Relaxed point defects in Ba2MgS3 (Pnma)

Each is one defect in a periodic cell, named by the atoms that it adds and removes. Nearby atoms may have rearranged, and its site needn't be the most stable one. Unless it was free, the lattice is the bulk crystal's, which may come from another functional.

S in place of one Mg atom (Ba24Mg11S37, charge -2), loosely relaxed in r2SCAN:
72
Lattice="-8.9257 -4.3355 0 -8.9257 8.671 0 0 -4.3355 -17.254" pbc="T T T"
Ba -10.767 -3.431 -16.508
Ba -2.114 -3.252 -16.477
Ba -11.41 1.093 -16.385
S -8.004 -7.525 -16.053
S -7.706 -3.213 -16.014
S -7.741 1.047 -16.016
S -4.393 -5.182 -15.576
S -4.371 -1.066 -15.584
S -14.365 -0.229 -15.514
S -12.72 -1.578 -15.335
Mg -5.51 -3.153 -14.994
Mg -5.526 1.046 -15.024
Ba -8.03 -5.491 -13.578
Ba -8.23 -1.038 -13.58
Ba -8.056 3.396 -13.627
S -10.406 -3.283 -13.256
S -10.489 1.153 -13.271
S -1.557 -3.216 -13.249
S -6.043 -3.145 -12.593
S -6.035 1.095 -12.614
Ba -3.669 -1.044 -12.36
Ba -12.724 3.248 -12.433
Ba -12.736 -0.98 -12.313
S -15.071 1.166 -12.24
Mg -10.017 -3.219 -10.884
Mg -1.079 -3.246 -10.886
Mg -10.03 1.137 -10.885
S -8.893 -1.046 -10.313
S -8.906 3.262 -10.256
S -8.945 -5.381 -10.249
S -12.239 -3.206 -9.883
S -3.307 -3.243 -9.882
S -12.206 1.112 -9.827
Ba -6.543 -3.244 -9.459
Ba -6.556 1.113 -9.455
Ba -15.526 1.12 -9.31
Ba -11.3 -1.061 -7.85
Ba -2.392 -1.064 -7.879
Ba -11.308 3.276 -7.854
S -5.641 -1.066 -7.406
S -5.633 3.238 -7.355
S -14.562 3.309 -7.346
S -8.971 -3.226 -6.917
S -8.953 1.092 -6.902
S -8.979 5.434 -6.878
Mg -7.857 -5.394 -6.373
Mg -7.83 -1.074 -6.37
Mg -7.846 3.261 -6.37
Ba -5.228 -3.245 -4.943
Ba -14.159 1.096 -4.926
Ba -5.23 1.095 -4.944
S -11.826 -1.065 -4.698
S -2.909 -1.078 -4.709
S -11.827 3.239 -4.669
S -7.343 -1.089 -3.972
S -16.314 3.259 -3.983
S -7.374 3.268 -3.974
Ba -9.693 -3.254 -3.711
Ba -9.662 1.081 -3.698
Ba -9.716 5.416 -3.665
Mg -12.305 -1.073 -2.289
Mg -3.403 -1.072 -2.305
Mg -12.31 3.22 -2.257
S -4.51 1.105 -1.8
S -13.432 5.407 -1.805
S -13.448 1.079 -1.74
S -10.067 -1.128 -1.375
S -10.172 7.535 -1.266
S -10.119 3.249 -1.244
Ba -15.946 3.296 -0.762
Ba -6.849 3.264 -0.797
Ba -6.731 -1.163 -0.625

S in place of one Mg atom (Ba24Mg11S37, charge -4), relaxed in r2SCAN:
72
Lattice="-8.9257 -4.3355 0 -8.9257 8.671 0 0 -4.3355 -17.254" pbc="T T T"
Ba -2.251 -3.12 -16.735
Ba -10.682 -3.502 -16.456
Ba -11.451 1.077 -16.366
S -8.398 -7.469 -16.081
S -7.723 1.062 -15.993
S -7.631 -3.214 -15.95
S -12.883 -1.722 -15.931
S -4.149 -4.936 -15.538
S -4.346 -1.064 -15.537
S -14.343 0.914 -15.071
Mg -5.48 0.998 -15.071
Mg -5.464 -3.092 -14.913
Ba -8.066 -5.572 -13.556
Ba -8.213 -1.03 -13.57
Ba -8.119 3.464 -13.645
S -10.43 -3.24 -13.257
S -10.429 1.15 -13.271
S -1.618 -3.239 -13.169
Ba -12.917 -0.82 -12.856
S -6.018 1.102 -12.659
S -6.051 -3.164 -12.545
Ba -12.825 3.12 -12.528
Ba -3.643 -1.043 -12.313
S -15.306 1.117 -11.978
Mg -10.071 -3.18 -10.891
Mg -10.083 1.096 -10.878
Mg -10.014 5.387 -10.852
S -8.878 -1.052 -10.3
S -9.009 -5.362 -10.227
S -8.953 3.208 -10.192
S -12.268 -3.232 -9.871
S -12.263 1.076 -9.86
S -3.327 -3.278 -9.834
Ba -6.537 1.136 -9.512
Ba -6.569 -3.283 -9.439
Ba -15.58 1.094 -9.152
Ba -11.323 -1.085 -7.913
Ba -2.396 -1.079 -7.888
Ba -11.326 3.23 -7.86
S -5.645 -1.076 -7.445
S -5.643 3.184 -7.339
S -14.564 3.316 -7.296
S -8.975 -3.251 -6.914
S -8.967 1.063 -6.922
S -8.982 5.417 -6.816
Mg -7.826 -1.1 -6.392
Mg -7.862 3.215 -6.361
Mg -7.861 -5.393 -6.297
Ba -5.217 1.053 -4.983
Ba -5.202 -3.262 -4.919
Ba -14.151 1.078 -4.935
S -11.804 -1.104 -4.804
S -2.875 -1.099 -4.731
S -11.805 3.22 -4.647
S -7.32 -1.111 -4.019
S -7.35 3.233 -3.991
S -16.271 3.248 -3.932
Ba -9.629 -3.274 -3.662
Ba -9.636 1.061 -3.719
Ba -9.675 5.405 -3.572
Mg -12.311 -1.07 -2.415
Mg -3.363 -1.074 -2.332
Mg -12.262 3.123 -2.189
S -13.504 1.003 -1.89
S -4.525 1.099 -1.893
S -13.347 5.382 -1.833
S -10.088 -1.05 -1.52
S -10.148 7.529 -1.296
S -10.039 3.19 -1.25
Ba -6.832 3.254 -0.797
Ba -15.534 3.479 -0.259
Ba -6.443 -1.341 -0.174

S in place of one Mg atom (Ba24Mg11S37, charge +1, atomic moments summing to 0.6 μB), relaxed in r2SCAN:
72
Lattice="-8.9257 -4.3355 0 -8.9257 8.671 0 0 -4.3355 -17.254" pbc="T T T"
Ba -10.963 -3.294 -16.511
Ba -2.208 -3.217 -16.494
Ba -11.182 1.107 -16.457
S -7.79 -3.251 -16.013
S -7.8 1.092 -16.014
S -7.621 -7.611 -15.857
S -4.386 -5.175 -15.597
S -13.268 -1.34 -15.606
S -4.442 -1.08 -15.552
Mg -5.594 -3.181 -14.989
Mg -5.599 1 -15
S -14.763 0.817 -14.837
Ba -8.221 -5.31 -13.563
Ba -8.213 -1.08 -13.564
Ba -8.287 3.119 -13.549
S -10.504 -3.26 -13.274
S -1.518 -3.23 -13.326
S -10.569 1.048 -13.3
S -15.034 1.066 -12.793
S -6.068 -3.237 -12.578
S -6.064 1.093 -12.588
Ba -12.627 3.312 -12.429
Ba -12.617 -1.163 -12.343
Ba -3.73 -1.089 -12.327
Mg -10.018 -3.269 -10.862
Mg -1.088 -3.248 -10.907
Mg -10.089 1.073 -10.89
S -8.853 -5.438 -10.363
S -8.918 3.237 -10.366
S -8.943 -1.076 -10.343
S -12.338 1.085 -9.959
S -12.23 -3.277 -9.881
S -3.29 -3.261 -9.913
Ba -6.537 -3.244 -9.396
Ba -6.569 1.066 -9.402
Ba -15.525 1.076 -9.292
Ba -11.315 -1.081 -7.856
Ba -11.319 3.233 -7.863
Ba -2.376 -1.104 -7.834
S -5.611 -1.084 -7.373
S -5.628 3.236 -7.37
S -14.546 3.253 -7.362
S -8.95 -3.254 -6.93
S -8.963 1.079 -6.934
S -8.932 5.411 -6.921
Mg -7.823 -1.086 -6.37
Mg -16.753 3.262 -6.352
Mg -7.832 3.228 -6.346
Ba -5.185 -3.245 -4.929
Ba -14.112 1.068 -4.927
Ba -5.18 1.082 -4.935
S -11.779 -1.088 -4.674
S -2.851 -1.094 -4.653
S -11.791 3.255 -4.674
S -7.324 -1.079 -3.968
S -16.249 3.245 -3.959
S -7.337 3.242 -3.959
Ba -9.639 -3.25 -3.698
Ba -9.649 1.082 -3.7
Ba -9.647 5.413 -3.686
Mg -12.242 -1.09 -2.28
Mg -3.304 -1.077 -2.26
Mg -12.257 3.247 -2.277
S -13.382 1.07 -1.736
S -4.463 1.094 -1.744
S -13.399 5.423 -1.71
S -10.019 -1.124 -1.251
S -10.081 3.275 -1.238
S -10.039 7.618 -1.202
Ba -6.709 -1.03 -0.796
Ba -15.694 3.179 -0.839
Ba -6.848 3.247 -0.795

S in place of one Mg atom (Ba24Mg11S37, charge -1, atomic moments summing to 0.6 μB), loosely relaxed in r2SCAN:
72
Lattice="-8.9257 -4.3355 0 -8.9257 8.671 0 0 -4.3355 -17.254" pbc="T T T"
Ba -10.824 -3.372 -16.51
Ba -2.112 -3.23 -16.482
Ba -11.313 1.147 -16.406
S -7.948 -7.522 -16.04
S -7.734 -3.202 -16.011
S -7.74 1.092 -16.008
S -4.374 -5.162 -15.598
S -4.371 -1.074 -15.575
S -12.976 -1.482 -15.518
S -14.44 -0.013 -15.228
Mg -5.526 -3.162 -14.994
Mg -5.563 0.956 -14.985
Ba -8.064 -5.47 -13.584
Ba -8.223 -1.069 -13.566
Ba -8.148 3.324 -13.587
S -10.47 -3.262 -13.28
S -1.563 -3.222 -13.268
S -10.513 1.098 -13.29
S -6.049 -3.178 -12.589
S -6.035 1.085 -12.6
Ba -12.709 3.244 -12.456
S -15.043 1.1 -12.38
Ba -3.687 -1.077 -12.339
Ba -12.688 -1.042 -12.3
Mg -1.093 -3.26 -10.892
Mg -10.018 -3.244 -10.891
Mg -10.042 1.114 -10.892
S -8.919 -5.407 -10.304
S -8.908 -1.065 -10.333
S -8.906 3.247 -10.298
S -3.309 -3.257 -9.889
S -12.234 -3.236 -9.885
S -12.233 1.095 -9.865
Ba -6.544 -3.251 -9.441
Ba -15.506 1.102 -9.359
Ba -6.561 1.098 -9.43
Ba -11.3 -1.072 -7.854
Ba -2.383 -1.083 -7.863
Ba -11.311 3.258 -7.857
S -5.631 -1.079 -7.397
S -5.628 3.249 -7.371
S -14.559 3.283 -7.355
S -8.961 -3.236 -6.919
S -8.948 1.086 -6.913
S -8.965 5.43 -6.902
Mg -7.846 -5.403 -6.364
Mg -7.822 -1.08 -6.361
Mg -7.838 3.259 -6.377
Ba -5.222 -3.245 -4.931
Ba -14.144 1.096 -4.927
Ba -5.219 1.092 -4.943
S -11.815 -1.063 -4.686
S -2.898 -1.084 -4.677
S -11.818 3.251 -4.665
S -7.337 -1.082 -3.961
S -16.294 3.256 -3.964
S -7.361 3.269 -3.979
Ba -9.675 -3.243 -3.705
Ba -9.654 1.091 -3.699
Ba -9.693 5.421 -3.678
Mg -12.291 -1.061 -2.28
Mg -3.382 -1.07 -2.277
Mg -12.295 3.233 -2.258
S -4.49 1.114 -1.785
S -13.433 1.092 -1.726
S -13.43 5.404 -1.736
S -10.058 -1.096 -1.335
S -10.125 7.557 -1.258
S -10.109 3.28 -1.227
Ba -15.878 3.303 -0.763
Ba -6.845 3.276 -0.806
Ba -6.73 -1.104 -0.664

S in place of one Mg atom (Ba24Mg11S37, charge -3, atomic moments summing to 0.6 μB), relaxed in r2SCAN:
72
Lattice="-8.9257 -4.3355 0 -8.9257 8.671 0 0 -4.3355 -17.254" pbc="T T T"
S -13.009 -1.723 -16.798
Ba -10.698 -3.47 -16.458
Ba -2.17 -3.238 -16.496
Ba -11.507 1.009 -16.332
S -8.125 -7.36 -16.027
S -7.662 -3.128 -15.983
S -7.746 1.127 -15.965
S -4.426 -5.163 -15.536
S -4.373 -0.967 -15.51
Mg -5.46 1.342 -15.069
Mg -5.483 -3.091 -14.955
S -14.111 -0.428 -14.84
Ba -8.047 -5.425 -13.571
Ba -8.16 -0.961 -13.586
Ba -8.068 3.442 -13.597
S -10.49 -3.151 -13.276
S -1.578 -3.183 -13.231
S -10.482 1.153 -13.24
S -6.037 -3.119 -12.554
S -6.002 1.106 -12.572
Ba -12.723 3.258 -12.424
Ba -3.68 -1.015 -12.344
Ba -12.726 -0.933 -12.217
S -15.111 1.249 -12.192
Mg -10.034 -3.187 -10.899
Mg -1.106 -3.231 -10.875
Mg -10.038 1.156 -10.857
S -8.974 -5.353 -10.274
S -8.903 -1.038 -10.307
S -8.914 3.283 -10.241
S -12.234 -3.23 -9.857
S -3.315 -3.242 -9.844
S -12.215 1.147 -9.788
Ba -6.558 1.097 -9.459
Ba -6.554 -3.246 -9.437
Ba -15.55 1.132 -9.28
Ba -11.28 -1.072 -7.869
Ba -2.379 -1.068 -7.848
Ba -11.322 3.289 -7.787
S -5.639 -1.079 -7.393
S -5.636 3.212 -7.391
S -14.564 3.322 -7.336
S -8.946 -3.251 -6.912
S -8.965 1.077 -6.921
S -8.97 5.433 -6.865
Mg -7.832 -1.087 -6.354
Mg -7.847 3.237 -6.385
Mg -16.766 3.266 -6.311
Ba -14.148 1.058 -4.995
Ba -5.227 1.068 -4.95
Ba -5.218 -3.27 -4.874
S -11.763 -1.176 -4.789
S -2.887 -1.104 -4.689
S -11.855 3.242 -4.581
S -7.349 -1.089 -3.97
S -7.376 3.219 -4.016
S -16.285 3.225 -3.931
Ba -9.64 -3.306 -3.679
Ba -9.703 1.081 -3.695
Ba -9.698 5.379 -3.595
Mg -12.27 -1.176 -2.389
Mg -3.383 -1.086 -2.277
S -13.476 0.85 -2.071
Mg -12.353 3.106 -2.024
S -4.512 1.072 -1.803
S -13.463 5.466 -1.764
S -10.067 -1.14 -1.403
S -10.013 3.215 -1.267
S -10.166 7.516 -1.214
Ba -6.802 3.365 -0.79
Ba -6.756 -1.076 -0.628
Ba -15.857 3.463 -0.534

Ba in place of one S atom (Ba25Mg12S35, charge +2), loosely relaxed in r2SCAN:
72
Lattice="-8.9257 -4.3355 0 -8.9257 8.671 0 0 -4.3355 -17.254" pbc="T T T"
Ba -10.969 -3.272 -16.564
Ba -11.023 1.136 -16.577
Ba -2.108 -3.211 -16.493
S -7.76 1.106 -16.071
S -7.711 -7.571 -15.974
S -7.753 -3.249 -16.027
S -13.303 -1.096 -15.731
S -4.457 -5.409 -15.535
S -4.453 -1.068 -15.549
Mg -5.539 1.118 -15.136
Mg -5.548 -3.244 -15.036
Mg -14.443 1.042 -14.852
Ba -8.068 -1.06 -13.661
Ba -8.203 3.301 -13.744
Ba -8.093 -5.451 -13.625
S -10.367 -3.366 -13.392
S -10.403 1.205 -13.391
S -1.584 -3.237 -13.324
Ba -12.185 -1.115 -12.893
S -5.982 1.194 -12.693
S -6.037 -3.236 -12.606
Ba -3.721 -1.066 -12.376
Ba -12.677 3.275 -12.407
Mg -10.089 -3.23 -10.953
Mg -1.153 -3.233 -10.953
Mg -10.051 1.158 -10.979
Ba -14.496 -0.924 -10.685
S -9.007 -1.059 -10.461
S -9.013 -5.36 -10.383
S -8.83 3.303 -10.386
S -12.332 -3.133 -9.991
S -12.29 1.125 -10.002
S -3.328 -3.252 -9.896
Ba -6.566 -3.229 -9.447
Ba -6.865 0.783 -9.183
Ba -15.91 1.474 -9.043
Ba -2.464 -1.024 -7.864
Ba -11.313 -1.049 -7.841
Ba -11.402 3.278 -7.829
S -5.774 3.303 -7.529
S -5.673 -1.151 -7.302
S -14.615 3.399 -7.263
S -9.049 -3.203 -6.953
S -9.006 1.071 -6.907
S -9.061 5.503 -6.844
Mg -7.882 -1.135 -6.257
Mg -7.916 3.28 -6.348
Mg -7.921 -5.279 -6.234
Ba -14.171 1.133 -4.884
Ba -5.234 1.104 -4.904
Ba -5.189 -3.215 -4.827
S -11.867 -1.049 -4.71
S -2.894 -1.038 -4.683
S -11.818 3.263 -4.673
S -7.372 3.278 -4.007
S -7.363 -1.062 -3.92
S -16.307 3.304 -3.911
Ba -9.715 -3.207 -3.672
Ba -9.693 1.098 -3.68
Ba -9.705 5.454 -3.652
Mg -12.308 -1.063 -2.287
Mg -3.359 -1.037 -2.275
Mg -12.287 3.262 -2.255
S -13.419 1.096 -1.736
S -4.497 1.11 -1.731
S -13.368 5.454 -1.713
S -10.094 -1.086 -1.29
S -10.069 3.264 -1.281
S -10.085 7.658 -1.261
Ba -6.806 -1.089 -0.773
Ba -15.752 3.303 -0.812
Ba -6.841 3.251 -0.835

Ba in place of one S atom (Ba25Mg12S35, charge +4), relaxed in r2SCAN:
72
Lattice="-8.9257 -4.3355 0 -8.9257 8.671 0 0 -4.3355 -17.254" pbc="T T T"
Ba -11.001 -3.253 -16.473
Ba -2.126 -3.213 -16.46
Ba -10.753 1.032 -16.465
Mg -14.113 1.094 -16.534
S -7.768 -3.216 -15.983
S -7.731 1.076 -15.941
S -16.4 1.025 -15.802
S -13.21 -0.987 -15.487
S -4.451 -1.038 -15.455
S -4.379 -5.52 -15.382
Mg -5.544 -3.234 -15.037
Mg -5.514 1.173 -15.002
Ba -8.186 -5.285 -13.686
Ba -8.454 3.092 -13.642
Ba -8.095 -1.08 -13.506
Ba -14.154 0.95 -13.384
S -1.433 -3.113 -13.277
S -10.707 1.047 -13.274
S -10.356 -3.354 -13.238
S -5.948 -3.335 -12.606
S -5.983 1.436 -12.592
Ba -3.725 -1.047 -12.308
Ba -12.211 -1.446 -12.059
Ba -12.327 3.615 -12.149
Mg -10.13 1.091 -10.854
Mg -0.989 -3.112 -10.805
Mg -9.859 -3.425 -10.744
S -8.532 -5.484 -10.461
S -8.979 3.265 -10.451
S -9.012 -1.073 -10.383
S -12.52 1.097 -10.142
S -12.116 -3.416 -9.804
S -3.21 -3.126 -9.827
Ba -6.457 -3.235 -9.353
Ba -6.606 1.077 -9.366
Ba -15.56 1.037 -9.099
Ba -11.391 -1.106 -7.78
Ba -11.376 3.247 -7.792
Ba -2.458 -1.104 -7.621
S -5.674 -1.056 -7.339
S -5.661 3.171 -7.31
S -14.562 3.263 -7.327
S -9.018 -3.261 -6.97
S -9.073 1.084 -6.985
S -8.997 5.394 -6.903
Mg -7.878 -5.404 -6.373
Mg -7.908 -1.08 -6.401
Mg -7.89 3.197 -6.318
Ba -5.318 -3.244 -4.912
Ba -14.215 1.07 -4.87
Ba -5.282 1.065 -4.861
S -11.906 -1.1 -4.617
S -11.923 3.28 -4.608
S -3.001 -1.122 -4.523
S -7.469 -1.082 -3.995
S -16.374 3.254 -3.978
S -7.425 3.221 -3.934
Ba -9.763 -3.252 -3.719
Ba -9.777 1.085 -3.732
Ba -9.739 5.395 -3.708
Mg -12.367 -1.091 -2.221
Mg -3.435 -1.042 -2.151
Mg -12.343 3.206 -2.21
S -13.49 1.088 -1.628
S -4.571 1.08 -1.567
S -13.555 5.42 -1.588
S -10.119 3.238 -1.256
S -10.153 -1.099 -1.224
S -10.144 7.606 -1.181
Ba -7.084 -0.945 -0.926
Ba -15.967 3.112 -0.924
Ba -6.869 3.251 -0.798

Ba in place of one S atom (Ba25Mg12S35, charge -2), relaxed in r2SCAN:
72
Lattice="-8.9257 -4.3355 0 -8.9257 8.671 0 0 -4.3355 -17.254" pbc="T T T"
Ba -2.059 -3.253 -16.453
Ba -10.978 -3.242 -16.482
Ba -11.003 1.095 -16.534
S -7.736 -7.598 -15.993
S -7.748 -3.257 -15.999
S -7.738 1.099 -16.032
S -4.413 -1.088 -15.551
S -4.408 -5.418 -15.524
S -13.337 -1.076 -15.548
Mg -5.541 -3.259 -15.007
Mg -14.454 1.089 -14.988
Mg -5.532 1.092 -15.035
Ba -8.142 -1.085 -13.61
Ba -8.14 3.263 -13.58
Ba -8.152 -5.424 -13.545
S -10.506 1.092 -13.455
S -1.539 -3.263 -13.297
S -10.462 -3.245 -13.321
S -6.029 -3.247 -12.616
S -14.943 1.084 -12.598
S -6.016 1.087 -12.645
Ba -3.691 -1.091 -12.36
Ba -12.625 -1.085 -12.326
Ba -12.647 3.264 -12.293
Mg -10.021 1.091 -11.16
Mg -9.965 -3.251 -10.924
Mg -1.077 -3.243 -10.885
S -8.82 -1.051 -10.464
S -8.853 -5.417 -10.377
S -8.852 3.215 -10.422
S -12.192 -3.305 -9.995
S -3.319 -3.188 -9.974
S -12.176 1.059 -9.954
Ba -6.312 1.061 -9.458
Ba -6.573 -3.215 -9.375
Ba -15.461 1.069 -9.365
Ba -9.617 1.047 -8.182
Ba -2.314 -1.08 -7.815
Ba -11.508 3.535 -7.681
Ba -11.583 -1.383 -7.623
S -5.54 -1.135 -7.313
S -5.681 3.242 -7.308
S -14.574 3.29 -7.35
S -8.95 -3.325 -6.893
S -8.956 5.546 -6.903
Mg -7.85 -1.105 -6.295
Mg -16.754 3.273 -6.323
Mg -7.959 3.275 -6.289
Ba -14.076 1.08 -4.962
Ba -5.2 -3.24 -4.887
Ba -5.313 1.078 -4.894
S -2.903 -1.064 -4.619
S -11.843 3.307 -4.563
S -11.871 -1.156 -4.54
S -7.298 -1.168 -3.851
S -16.25 3.253 -3.925
S -7.307 3.342 -3.866
Ba -9.671 1.08 -3.848
Ba -9.666 -3.244 -3.699
Ba -9.656 5.432 -3.709
Mg -12.29 -1.092 -2.174
Mg -3.361 -1.064 -2.239
Mg -12.271 3.249 -2.197
S -13.4 1.092 -1.64
S -4.495 1.075 -1.619
S -13.385 5.43 -1.639
S -10.067 -1.09 -1.209
S -10.052 3.249 -1.233
S -10.068 7.615 -1.242
Ba -6.826 -1.088 -0.764
Ba -6.835 3.245 -0.79
Ba -15.746 3.26 -0.802

Ba in place of one S atom (Ba25Mg12S35, charge +3, atomic moments summing to 0.2 μB), relaxed in r2SCAN:
72
Lattice="-8.9257 -4.3355 0 -8.9257 8.671 0 0 -4.3355 -17.254" pbc="T T T"
Ba -10.938 -3.275 -16.543
Ba -2.082 -3.198 -16.492
Ba -10.794 1.142 -16.503
S -7.683 -7.547 -16.062
Mg -14.229 1.135 -16.082
S -7.751 -3.22 -15.998
S -7.707 1.112 -16.033
S -13.244 -1.078 -15.733
S -4.407 -1.064 -15.551
S -4.362 -5.38 -15.539
Mg -5.522 -3.228 -15.069
Mg -5.48 1.116 -15.146
Ba -8.08 3.346 -13.732
Ba -8.048 -5.433 -13.641
Ba -8.001 -1.044 -13.605
S -10.332 -3.324 -13.366
S -10.31 1.237 -13.363
S -1.497 -3.236 -13.326
Ba -12.145 -1.067 -12.912
S -5.888 1.248 -12.704
S -5.976 -3.259 -12.63
Ba -3.666 -1.065 -12.376
Ba -12.588 3.301 -12.424
Mg -10.008 1.173 -10.951
Mg -10.063 -3.237 -10.921
Mg -1.113 -3.247 -10.933
Ba -14.375 -1.012 -10.54
S -8.971 -5.373 -10.389
S -8.99 -1.064 -10.441
S -8.759 3.295 -10.38
S -12.275 1.123 -10.033
S -3.304 -3.272 -9.908
S -12.297 -3.186 -9.947
Ba -6.537 -3.245 -9.455
Ba -6.895 0.753 -9.125
Ba -15.905 1.442 -9.027
Ba -11.321 -1.06 -7.802
Ba -2.503 -1.066 -7.819
Ba -11.437 3.274 -7.793
S -5.767 3.275 -7.475
S -5.703 -1.186 -7.274
S -14.632 3.392 -7.248
S -9.106 -3.226 -6.942
S -9.049 1.07 -6.889
S -9.087 5.48 -6.838
Mg -7.953 -5.293 -6.262
Mg -7.928 -1.16 -6.272
Mg -7.932 3.272 -6.337
Ba -14.215 1.125 -4.865
Ba -5.281 1.09 -4.886
Ba -5.274 -3.224 -4.793
S -11.921 -1.051 -4.687
S -2.989 -1.093 -4.587
S -11.913 3.304 -4.578
S -7.418 3.264 -3.986
S -7.449 -1.067 -3.939
S -16.377 3.298 -3.932
Ba -9.802 -3.226 -3.682
Ba -9.778 1.118 -3.688
Ba -9.747 5.439 -3.664
Mg -12.364 -1.055 -2.269
Mg -3.441 -1.045 -2.172
Mg -12.341 3.269 -2.142
S -13.475 1.1 -1.695
S -4.551 1.121 -1.696
S -13.511 5.462 -1.447
S -10.143 -1.07 -1.304
S -10.086 3.279 -1.257
S -10.13 7.637 -1.255
Ba -6.999 -0.948 -0.885
Ba -15.903 3.201 -0.905
Ba -6.858 3.261 -0.822

Ba in place of one S atom (Ba25Mg12S35, charge +1, atomic moments summing to 0.3 μB), loosely relaxed in r2SCAN:
72
Lattice="-8.9257 -4.3355 0 -8.9257 8.671 0 0 -4.3355 -17.254" pbc="T T T"
Ba -10.972 -3.267 -16.559
Ba -11.023 1.135 -16.572
Ba -2.107 -3.212 -16.49
S -7.757 1.106 -16.074
S -7.713 -7.571 -15.97
S -7.75 -3.249 -16.033
S -13.307 -1.092 -15.738
S -4.447 -5.41 -15.551
S -4.455 -1.07 -15.559
Mg -5.541 1.12 -15.125
Mg -5.548 -3.251 -15.032
Mg -14.449 1.047 -14.828
Ba -8.207 3.299 -13.717
Ba -8.104 -5.45 -13.6
Ba -8.076 -1.061 -13.637
S -10.375 -3.363 -13.407
S -10.4 1.201 -13.401
S -1.587 -3.238 -13.332
Ba -12.203 -1.11 -12.884
S -5.983 1.202 -12.693
S -6.037 -3.247 -12.615
Ba -3.736 -1.064 -12.363
Ba -12.677 3.276 -12.395
Mg -10.095 -3.23 -10.966
Mg -1.152 -3.234 -10.957
Mg -10.055 1.149 -10.984
Ba -14.494 -0.924 -10.643
S -9.022 -1.072 -10.465
S -9.033 -5.354 -10.394
S -8.86 3.293 -10.389
S -12.339 -3.127 -10.01
S -12.294 1.118 -10.016
S -3.336 -3.252 -9.916
Ba -6.608 -3.231 -9.443
Ba -6.905 0.794 -9.186
Ba -15.94 1.465 -9.063
Ba -11.293 -1.047 -7.854
Ba -2.459 -1.021 -7.879
Ba -11.384 3.276 -7.848
S -5.737 3.306 -7.476
S -5.665 -1.135 -7.294
S -14.605 3.38 -7.261
S -9.035 -3.203 -6.931
S -8.996 1.077 -6.88
S -9.057 5.499 -6.831
Mg -7.871 -1.13 -6.257
Mg -7.903 3.282 -6.344
Mg -7.909 -5.286 -6.242
Ba -5.183 -3.216 -4.862
Ba -14.157 1.129 -4.913
Ba -5.224 1.111 -4.929
S -11.846 -1.047 -4.704
S -2.885 -1.037 -4.68
S -11.809 3.264 -4.672
S -7.37 3.283 -3.995
S -7.36 -1.061 -3.912
S -16.304 3.3 -3.91
Ba -9.711 -3.209 -3.678
Ba -9.687 1.103 -3.682
Ba -9.702 5.454 -3.655
Mg -12.303 -1.063 -2.292
Mg -3.359 -1.033 -2.279
Mg -12.286 3.26 -2.262
S -13.418 1.095 -1.741
S -4.498 1.114 -1.733
S -13.366 5.454 -1.725
S -10.092 -1.086 -1.287
S -10.071 3.265 -1.279
S -10.086 7.658 -1.26
Ba -6.802 -1.092 -0.767
Ba -15.751 3.303 -0.807
Ba -6.841 3.254 -0.834

Ba in place of one S atom (Ba25Mg12S35, charge -1, atomic moments summing to 0.4 μB), relaxed in r2SCAN:
72
Lattice="-8.9257 -4.3355 0 -8.9257 8.671 0 0 -4.3355 -17.254" pbc="T T T"
Ba -10.979 -3.25 -16.475
Ba -2.062 -3.25 -16.45
Ba -11.012 1.098 -16.53
S -7.738 -7.596 -15.99
S -7.754 -3.256 -15.997
S -7.742 1.093 -16.031
S -13.34 -1.08 -15.554
S -4.411 -1.094 -15.562
S -4.418 -5.413 -15.527
Mg -5.528 1.083 -15.055
Mg -5.548 -3.255 -15.004
Mg -14.451 1.089 -14.993
Ba -8.149 -1.086 -13.618
Ba -8.128 3.259 -13.598
Ba -8.149 -5.425 -13.547
S -10.514 1.098 -13.462
S -1.531 -3.274 -13.297
S -10.459 -3.246 -13.317
S -5.996 1.073 -12.666
S -6.032 -3.237 -12.605
S -14.931 1.083 -12.593
Ba -3.674 -1.101 -12.38
Ba -12.616 -1.083 -12.34
Ba -12.648 3.27 -12.311
Mg -10.013 1.094 -11.18
Mg -9.951 -3.254 -10.932
Mg -1.075 -3.257 -10.893
S -8.866 -5.427 -10.367
S -8.851 -1.033 -10.435
S -8.811 3.21 -10.43
S -12.163 -3.294 -9.979
S -3.316 -3.201 -9.963
S -12.119 1.085 -9.906
Ba -6.234 1.009 -9.57
Ba -6.585 -3.23 -9.398
Ba -15.465 1.067 -9.403
Ba -9.488 1.139 -8.193
Ba -2.339 -1.075 -7.827
Ba -11.586 -1.338 -7.644
Ba -11.602 3.546 -7.648
S -5.736 3.19 -7.358
S -5.558 -1.141 -7.323
S -14.605 3.276 -7.346
S -8.97 -3.305 -6.892
S -8.985 5.503 -6.896
Mg -7.828 -1.127 -6.278
Mg -16.784 3.263 -6.322
Mg -7.904 3.348 -6.202
Ba -5.219 -3.237 -4.856
Ba -14.068 1.088 -4.947
Ba -5.311 1.064 -4.89
S -11.866 -1.152 -4.566
S -2.904 -1.073 -4.633
S -11.839 3.31 -4.557
S -7.325 -1.16 -3.853
S -16.257 3.245 -3.936
S -7.308 3.34 -3.848
Ba -9.678 -3.257 -3.678
Ba -9.677 1.075 -3.747
Ba -9.67 5.447 -3.66
Mg -12.297 -1.099 -2.185
Mg -3.362 -1.064 -2.241
Mg -12.28 3.257 -2.186
S -13.396 1.091 -1.66
S -4.499 1.073 -1.644
S -13.392 5.434 -1.646
S -10.073 -1.089 -1.223
S -10.056 3.248 -1.232
S -10.073 7.616 -1.24
Ba -6.828 -1.089 -0.751
Ba -6.827 3.243 -0.767
Ba -15.754 3.26 -0.796
